Relaxed structures: amorphous Hf50Zr36Ti9Al5 oxide

A learned potential made each cell by melting and quenching, and DFT then relaxed it at 0 K.

A cell of the glass, with its volume free (Al2Hf17O67Ti3Zr12), relaxed in r2SCAN+rVV10:
101
Lattice="10.6688 0 0 0 10.6688 0 0 0 10.6688" pbc="T T T"
Zr 7.506 2.723 0.148
O 0.687 4.864 0.438
O 9.711 6.837 0.669
O 0.355 0.799 0.808
O 4.758 8.599 0.801
Zr 4.736 0.108 0.887
O 4.387 5.075 0.938
O 8.681 9.288 0.938
O 2.032 7.003 1.1
O 2.626 9.988 1.136
Hf 0.153 2.976 1.176
Zr 3.92 3.062 1.296
O 8.877 3.886 1.319
Hf 6.832 8.381 1.379
O 6.517 6.355 1.453
O 8.068 1.443 1.608
O 6.35 3.561 1.84
O 2.006 2.626 1.92
Zr 9.563 0.07 2.169
Hf 0.394 6.442 2.182
O 4.119 1.285 2.34
Zr 3.191 8.264 2.303
O 6.071 10.02 2.433
Hf 2.133 0.617 2.847
O 0.088 4.582 2.805
O 10.214 2.075 2.948
Hf 5.587 5.246 2.926
Zr 7.972 3.041 3.123
O 4.099 3.801 3.229
O 0.502 10.033 3.228
O 4.421 6.97 3.284
O 7.374 8.049 3.3
O 9.971 7.413 3.57
O 1.8 7.475 3.618
O 3.207 9.783 3.571
O 7.509 5.01 3.797
O 8.489 0.027 4.041
O 6.58 2.079 4.254
Hf 0.401 3.458 4.375
Hf 6.717 9.765 4.366
O 2.018 1.904 4.542
O 1.967 4.909 4.552
Zr 8.355 6.831 4.663
O 9.111 2.712 4.97
O 4.975 5.226 5.028
Hf 3.335 3.597 5.094
Hf 3.256 6.68 5.066
Zr 0.435 8.678 5.097
O 10.145 5.035 5.444
O 5.124 10.621 5.46
Al 9.018 0.935 5.635
O 7.028 8.22 5.673
O 10.463 10.651 5.762
Hf 6.033 1.7 6.102
O 1.449 7.162 6.082
O 9.477 7.917 6.08
O 4.085 8.02 6.169
O 2.025 9.888 6.168
O 1.352 3.241 6.415
O 7.561 0.389 6.482
O 7.695 5.791 6.478
O 4.477 2.944 6.62
Hf 1.218 1.116 6.692
Zr 8.856 4.02 6.651
O 3.266 5.215 6.706
O 6.953 3.372 6.902
Hf 3.897 9.824 6.9
Hf 5.591 4.937 6.994
Zr 1.141 5.375 6.954
O 9.657 1.996 7.146
O 2.996 1.064 7.612
Hf 7.627 7.695 7.562
O 5.908 9.086 7.894
O 5.557 1.022 8.069
O 10.094 4.626 8.068
O 6.026 6.509 8.144
O 8.453 9.326 8.642
Ti 7.003 10.585 8.612
O 0.589 0.757 8.674
Al 9.75 1.64 8.85
Zr 4.124 2.378 8.845
O 1.428 6.076 8.785
O 5.142 4.212 8.867
O 9.096 6.885 8.885
O 3.449 9.392 8.996
O 8.08 1.291 9.336
Ti 5.021 8.387 9.459
O 4.139 6.802 9.707
O 7.623 4.615 9.849
O 9.862 2.944 9.999
Hf 9.601 5.189 9.985
O 0.432 8.907 9.971
Hf 1.796 10.409 9.971
O 2.896 3.594 10.073
O 6.777 7.653 10.072
Ti 9.449 8.333 10.065
Hf 5.909 5.709 10.217
O 6.201 10.128 10.212
O 3.288 1.121 10.3
Zr 2.543 5.612 10.293
O 5.444 2.115 10.641

A cell of the glass, with its volume free (Al2Hf17O67Ti3Zr12), relaxed in r2SCAN+rVV10:
101
Lattice="10.6311 0 0 0 10.6311 0 0 0 10.6311" pbc="T T T"
O 7.689 9.177 0.041
O 5.991 2.537 0.347
O 8.762 4.21 0.296
O 10.384 9.404 0.34
O 8.754 1.617 0.619
O 0.628 1.255 0.842
O 6.275 5.049 0.75
O 3.363 2.493 0.964
O 1.53 6.232 0.975
O 3.88 8.026 1.029
Zr 5.95 8.55 1.115
O 5.469 10.572 1.444
O 0.45 3.961 1.458
O 7.419 6.998 1.517
Zr 9.042 8.34 1.605
O 4.056 4.854 1.745
O 2.664 10.053 1.853
Hf 9.367 3.033 2.037
Hf 1.085 0.269 2.541
Hf 6.02 5.595 2.599
O 9.788 6.65 2.716
O 7.5 9.353 2.777
Hf 3.639 3.176 2.926
O 7.721 4.029 2.88
Hf 0.988 5.699 2.89
O 5.203 7.478 2.944
O 10.152 9.629 2.851
Zr 3.404 8.664 3.045
Al 5.967 0.301 3.095
O 5.07 1.842 3.347
O 10.219 1.625 3.487
O 2.013 7.294 3.557
O 7.454 1.17 3.669
O 2.239 1.629 3.65
O 10.183 4.142 3.724
O 2.145 4.25 3.816
O 5.168 4.287 3.937
O 7.151 6.531 4.093
O 4.974 9.807 4.09
Hf 6.622 2.938 4.336
O 1.978 9.703 4.335
Zr 8.867 10.328 4.258
Zr 8.919 5.64 4.418
Hf 0.884 2.891 4.704
Hf 5.957 8.017 4.862
O 0.254 6.199 5.064
O 3.987 7.708 5.42
O 10.094 9.006 5.417
O 7.554 9.187 5.393
O 7.718 4.215 5.482
Zr 1.332 7.995 5.534
Zr 2.644 0.49 5.686
O 2.995 2.588 5.942
O 5.976 1.967 6.013
O 8.85 0.91 6.13
O 0.806 1.239 6.05
O 8.802 6.367 6.35
O 0.04 3.673 6.427
O 6.142 6.825 6.554
O 2.18 6.233 6.678
O 2.126 9.489 6.924
O 5.162 4.504 7.01
Hf 8.778 8.416 6.979
Zr 4.151 6.382 7.073
O 4.036 0.444 7.224
Zr 7.14 0.85 7.251
Hf 4.46 2.643 7.269
Hf 7.353 5.133 7.25
Zr 0.234 5.607 7.259
Hf 10.017 1.989 7.412
O 0.068 7.68 7.419
O 8.184 3.055 7.724
O 7.111 9.576 7.725
O 3.901 7.937 8.375
Ti 3.267 9.672 8.399
O 7.799 7.287 8.515
O 9.338 5.24 8.618
O 9.666 9.469 8.608
O 5.988 1.709 8.692
O 0.432 1.089 8.94
O 8.552 1.07 8.863
O 6.694 4.575 9.13
O 1.089 6.356 9.135
O 3.713 2.814 9.156
O 0.894 3.644 9.234
Al 6.712 8.68 9.162
O 3.846 5.526 9.35
Ti 0.121 8.165 9.37
O 1.846 8.762 9.552
O 5.256 9.778 9.587
O 2.975 0.434 9.703
Hf 7.637 2.771 9.783
Ti 9.794 0.32 10.136
Hf 1.871 2.114 10.107
O 5.951 7.337 10.094
Hf 7.661 6.096 10.236
Zr 2.897 7.059 10.225
Hf 4.84 0.924 10.397
Zr 0.057 5.089 10.4
Hf 4.672 4.144 10.575
O 9.608 7.003 10.588

A cell of the glass, with its volume free (Al2Hf17O67Ti3Zr12), relaxed in r2SCAN+rVV10:
101
Lattice="10.8334 0 0 0 10.8334 0 0 0 10.8334" pbc="T T T"
Zr 10.541 0.418 0.167
O 0.267 2.378 0.217
O 6.636 9.8 0.22
Hf 2.855 8.868 0.254
O 8.92 4.132 0.443
O 1.803 4.423 0.358
O 1.892 0.181 0.518
Zr 7.044 4.681 0.626
Hf 7.204 0.816 0.736
O 9.123 8.135 0.978
Zr 2.128 2.221 1.131
O 6.539 2.673 1.073
Zr 7.084 8.028 1.142
O 3.882 3.352 1.267
O 0.061 6.151 1.264
O 0.852 9.009 1.386
O 2.817 6.965 1.515
O 8.941 0.409 1.67
O 7.834 6.09 1.931
Hf 1.748 5.323 2.222
O 3.363 9.443 2.173
O 0.413 0.946 2.329
O 5.632 7.305 2.385
O 5.908 0.594 2.483
Ti 1.786 10.395 2.532
O 6.008 4.516 2.648
O 3.052 1.226 2.682
Hf 5.203 2.672 2.65
Hf 9.578 6.865 2.754
O 1.608 3.363 2.864
Al 9.674 1.137 3.088
Zr 3.828 7.646 3.223
O 7.966 8.246 3.175
O 0.282 5.601 3.665
O 9.101 2.648 3.822
Hf 6.753 6.113 3.812
O 2.879 5.775 3.875
O 8.703 5.539 4.115
Al 5.574 0.007 4.2
O 9.075 0.163 4.414
O 10.277 7.931 4.411
O 4.731 9.229 4.437
O 1.561 10.798 4.352
Zr 2.125 2.035 4.458
O 2.216 8.237 4.519
O 6.132 1.791 4.635
O 3.854 3.242 4.609
O 4.966 6.814 4.848
Ti 9.858 4.299 4.91
Hf 8.62 9.044 4.985
O 3.966 0.62 5.061
O 6.133 4.683 5.195
Hf 0.998 6.733 5.231
O 0.394 2.775 5.348
Zr 8.113 1.739 5.452
Hf 4.077 5.105 5.52
O 7.462 7.434 5.546
O 6.794 10.125 5.458
Hf 2.954 9.722 5.65
O 8.529 3.802 6.098
O 10.758 5.217 6.22
Hf 5.762 8.302 6.234
Zr 4.785 2.028 6.373
O 2.483 5.902 6.466
O 2.477 2.037 6.804
O 9.538 9.507 6.77
O 3.883 8.539 6.916
O 9.242 1.494 7.13
O 6.736 2.269 7.062
Zr 6.772 4.526 7.116
O 0.66 7.723 7.101
O 4.65 3.918 7.204
O 1.691 10.204 7.194
Zr 0.351 2.697 7.449
O 5.805 6.317 7.376
O 4.565 0.523 7.718
Ti 0.11 9.389 7.773
O 6.25 8.731 8.206
Zr 1.557 6.244 8.305
Hf 2.619 0.793 8.524
O 1.436 4.168 8.634
O 0.636 1.138 8.743
Hf 8.073 2.177 8.696
O 9.784 3.398 8.751
O 7.236 4.013 9.021
O 3.406 5.981 9.083
Zr 5.343 6.771 9.309
Hf 5.462 10.137 9.299
O 10.602 6.18 9.456
O 6.444 1.065 9.605
O 10.44 9.52 9.613
O 3.477 10.182 9.646
O 1.726 7.868 9.75
O 3.093 2.213 9.879
Hf 3.458 4.161 10.026
O 8.835 1.09 10.18
Hf 10.61 4.281 10.344
O 5.227 4.96 10.407
O 7.037 6.694 10.442
O 4.728 8.265 10.499
Hf 10.74 7.763 10.75

A cell of the glass, with its volume free (Al2Hf16O65Ti3Zr12), relaxed in r2SCAN+rVV10:
98
Lattice="10.6852 0 0 0 10.6852 0 0 0 10.6852" pbc="T T T"
Hf 5.966 3.264 0.041
O 0.148 10.602 0.17
Hf 1.579 9.03 0.259
O 5.345 5.124 0.522
Hf 0.218 1.88 0.608
O 8.321 5.527 0.607
Zr 3.354 1.061 0.665
O 4.911 7.774 0.663
O 5.276 0.156 1.311
O 2.789 4.947 1.299
O 2.344 7.386 1.253
O 10.571 6.275 1.375
O 4.49 2.697 1.49
O 10.205 3.673 1.521
O 8.478 9.595 1.46
O 7.116 2.65 1.561
O 2.685 10.084 1.658
O 7.124 7.412 1.83
O 1.788 1.948 1.895
Zr 5.73 8.976 2.106
O 9.61 1.21 2.19
O 0.504 8.832 2.23
Zr 8.839 6.442 2.505
Hf 1.501 6.026 2.561
Ti 3.73 4.101 2.7
Zr 5.783 1.531 2.852
Hf 8.831 2.946 2.881
Hf 9.721 9.944 3.046
O 7.9 4.858 3.423
O 4.432 5.662 3.351
Zr 2.172 9.34 3.443
O 4.274 8.726 3.494
O 3.796 1.007 3.622
Al 1.33 2.178 3.598
O 2.125 4.012 3.574
O 6.549 10.368 3.567
O 0.885 0.318 3.76
O 10.527 6.066 3.848
O 8.652 8.164 3.821
O 5.103 3.271 3.877
O 7.452 2.067 4.102
O 2.229 7.244 4.099
O 10.429 2.911 4.193
Hf 6.093 4.877 4.515
O 6.245 7.043 4.516
O 0.336 8.819 4.846
Zr 4.096 7.284 4.991
O 9.277 10.681 4.996
Al 0.134 7.106 5.238
Hf 7.351 0.429 5.32
Ti 3.558 0.994 5.397
O 1.858 1.941 5.353
Ti 7.682 7.793 5.38
O 2.693 10.046 5.517
O 5.321 0.812 5.902
O 4.51 5.55 5.907
Zr 0.536 10.583 5.902
O 9.166 6.824 6.067
Zr 0.327 3.247 6.18
O 6.843 4.463 6.291
O 7.187 9.274 6.34
O 1.073 6.522 6.579
O 4.265 8.286 6.818
O 7.453 1.507 6.979
O 6.831 6.854 7.022
O 10.494 1.48 7.059
O 9.297 3.747 7.1
O 4.754 3.193 7.436
O 1.67 3.846 7.409
Hf 8.305 5.453 7.428
O 3.252 1.082 7.522
O 1.094 9.402 7.51
Hf 5.281 5.163 7.718
Zr 3.061 9.693 7.947
Hf 5.617 1.455 7.954
Zr 6.094 8.463 8.056
Hf 8.867 1.998 8.345
Zr 0.836 7.007 8.462
O 5.226 10.202 8.475
Hf 2.945 2.964 8.579
O 9.677 5.978 8.795
O 8.791 0.159 8.985
O 6.972 5.007 8.983
O 5.15 6.882 9.029
O 3.779 4.755 9.119
O 7.04 2.329 9.28
O 2.566 7.872 9.298
O 7.493 8.258 9.591
O 4.578 2.013 9.779
O 9.949 2.994 9.785
O 1.332 5.605 9.841
O 10.609 8.222 9.913
O 2.802 10.333 9.876
O 1.928 2.185 10.124
Hf 9.094 9.465 10.291
Hf 10.17 4.971 10.525
Hf 3.508 6.315 10.545
Zr 6.649 6.599 10.672

A cell of the glass, with its volume free (Hf17O66Ti3Zr13), relaxed in r2SCAN+rVV10:
99
Lattice="10.6469 0 0 0 10.6469 0 0 0 10.6469" pbc="T T T"
O 3.39 9.071 0.043
O 2.545 0.89 0.23
Zr 9.294 6.801 0.173
Hf 4.626 0.204 0.329
O 0.367 2.787 0.284
O 0.198 5.48 0.285
O 6.709 0.786 0.458
O 4.562 2.273 0.581
Zr 6.677 2.829 0.59
Hf 7.682 9.559 0.579
O 9.717 10.595 0.604
O 10.52 8.168 1.139
O 8.442 5.311 1.267
O 2.401 6.729 1.344
Hf 2.264 2.616 1.374
O 8.734 2.243 1.519
O 7.536 7.648 1.506
Hf 9.931 3.952 1.619
Ti 6.567 5.843 1.83
O 5.012 6.701 1.95
Hf 3.784 8.309 2.033
O 3.589 4.151 2.121
O 1.958 9.515 2.111
O 4.75 10.141 2.212
O 6.22 4.015 2.258
O 0.763 1.458 2.477
O 1.121 3.975 2.462
O 7.935 9.943 2.569
Hf 9.549 0.598 2.663
Hf 0.571 8.129 2.965
O 3.324 1.74 3.09
Zr 2.36 5.435 3.062
O 6.254 1.789 3.475
Hf 4.709 3.221 3.536
O 0.412 6.109 3.496
O 9.065 4.052 3.586
O 2.632 7.56 3.647
O 7.187 6.114 3.734
Hf 1.895 0.418 3.816
O 9.334 7.813 3.81
Zr 7.384 8.292 3.8
O 0.115 9.96 3.798
O 5.266 8.381 3.988
Hf 5.426 0.06 4.162
O 8.822 1.491 4.234
Ti 7.776 2.864 4.55
Hf 9.296 5.891 4.533
O 3.285 4.434 4.668
O 3.457 10.002 4.65
O 6.055 3.899 4.911
O 7.103 9.967 5.043
Zr 3.672 8.043 5.454
O 1.867 1.179 5.64
O 4.817 1.203 5.699
Hf 6.451 5.59 5.828
O 7.66 7.224 5.85
O 8.545 4.503 6.061
O 4.644 6.297 6.11
O 2.161 6.826 6.116
O 10.288 6.468 6.217
O 7.446 2.034 6.262
O 10.029 0.721 6.39
O 1.083 3.818 6.558
Zr 2.773 4.986 6.588
Zr 8.213 0.096 6.717
O 2.043 9.311 6.72
Hf 3.473 0.27 6.781
O 4.55 9.08 6.946
Hf 0.69 1.804 7.248
O 9.66 8.901 7.188
Hf 0.799 7.951 7.36
Hf 10.201 4.924 7.504
O 6.597 4.821 7.694
O 7.013 9.443 7.819
O 2.677 1.851 7.869
Zr 8.1 7.828 7.867
Hf 7.584 2.999 8.034
O 9.831 3.013 8.129
O 4.003 4.369 8.086
O 1.279 5.819 8.232
O 8.193 1.064 8.574
O 6.227 7.123 8.64
O 9.151 6.134 8.793
O 4.362 0.211 8.865
Zr 4.826 8.625 8.909
Ti 5.381 5.534 9.013
O 0.502 0.607 9.081
O 5.892 2.718 9.107
Zr 3.87 2.628 9.234
O 3.855 6.735 9.286
O 1.15 8.24 9.349
O 8.604 8.46 9.831
Zr 9.602 1.655 10.038
O 8.228 3.322 9.994
Zr 2.076 5.893 10.157
O 2.648 3.945 10.315
O 5.855 9.141 10.54
O 6.03 5.063 10.604
Zr 1.234 9.831 10.614

A cell of the glass, with its volume free (Al2Hf17O67Ti3Zr12), relaxed in r2SCAN+rVV10:
101
Lattice="10.6304 0 0 0 10.6304 0 0 0 10.6304" pbc="T T T"
Hf 5.504 0.852 0.437
O 5.783 2.805 0.411
Zr 2.17 1.313 0.546
Zr 10.005 2.973 0.545
O 9.891 5.167 0.49
O 1.423 3.225 0.612
O 8.248 0.743 0.751
Hf 8.326 9.098 0.786
Hf 1.53 5.269 0.92
O 8.309 7.191 1.143
Hf 4.817 8.277 1.08
O 3.507 5.097 1.264
Zr 1.143 8.802 1.334
O 6.412 9.466 1.315
O 6.373 5.331 1.548
O 3.867 1.115 1.694
Ti 8.245 5.473 1.677
O 8.449 3.494 1.896
O 3.105 8.942 1.861
O 1.325 0.191 1.992
O 9.811 9.376 2.133
O 1.109 6.898 2.234
O 6.31 1.188 2.436
O 10.107 1.914 2.428
Ti 8.003 1.605 2.585
O 0.734 4.515 2.727
Hf 4.713 5.301 2.844
O 4.649 7.331 2.858
Hf 10.598 0.074 3.492
O 5.209 3.387 3.458
O 8.756 5.531 3.509
Zr 4.472 1.474 3.637
Hf 9.974 3.588 3.769
O 1.213 9.039 3.801
O 8.563 0.409 3.91
O 4.803 10.05 3.948
Zr 3.272 8.747 4.048
O 3.032 5.352 4.067
Hf 1.092 6.154 4.104
O 7.42 8.226 4.302
O 2.655 1.464 4.428
O 8.144 2.77 4.374
O 5.772 5.624 4.65
O 0.08 1.987 4.868
Zr 6.322 3.652 5.195
Zr 8.25 6.714 5.208
O 10.217 7.302 5.187
O 5.705 1.471 5.318
O 0.213 4.718 5.298
Zr 6.164 9.33 5.335
O 2.263 7.267 5.375
O 4.694 7.966 5.473
O 10.509 10.428 5.688
Hf 4.051 6.009 5.804
Hf 8.912 1.434 5.881
O 2.553 9.779 5.874
Hf 1.7 1.048 6.094
O 4.529 3.931 6.121
O 7.627 4.995 6.2
Hf 0.855 8.615 6.276
O 7.603 10.524 6.527
O 7.358 2.479 6.834
O 7.073 7.934 6.908
O 9.694 2.947 7.103
O 2.518 5.132 7.089
O 3.715 1.268 7.199
Hf 0.499 4.356 7.295
Hf 5.824 1.239 7.409
O 1.638 2.666 7.385
O 5.289 9.837 7.476
O 9.697 8.297 7.641
O 4.786 6.27 7.696
Zr 3.588 3.342 7.817
O 1.176 7.248 7.833
Ti 8.215 9.216 7.86
O 1.242 10.323 7.854
O 9.515 5.497 8.033
Zr 7.944 4.13 8.062
O 3.454 8.254 8.333
O 5.559 3.117 8.388
Hf 5.53 7.985 8.485
O 9.206 0.122 8.606
Zr 3.289 10.232 8.564
Hf 2.854 6.378 8.797
O 6.638 0.804 9.25
Hf 10.439 6.874 9.228
O 1.061 5.121 9.255
Al 0.229 10.364 9.344
O 3.571 4.537 9.444
O 7.052 5.282 9.408
O 7.419 8.65 9.427
O 8.649 2.891 9.626
Al 8.284 1.192 9.656
O 3.668 1.365 9.747
O 4.677 9.637 10.103
O 4.83 6.929 10.212
O 10.195 8.82 10.235
O 1.865 10.03 10.227
O 0.142 1.275 10.257
Zr 5.437 4.568 10.324
O 1.646 7.119 10.455
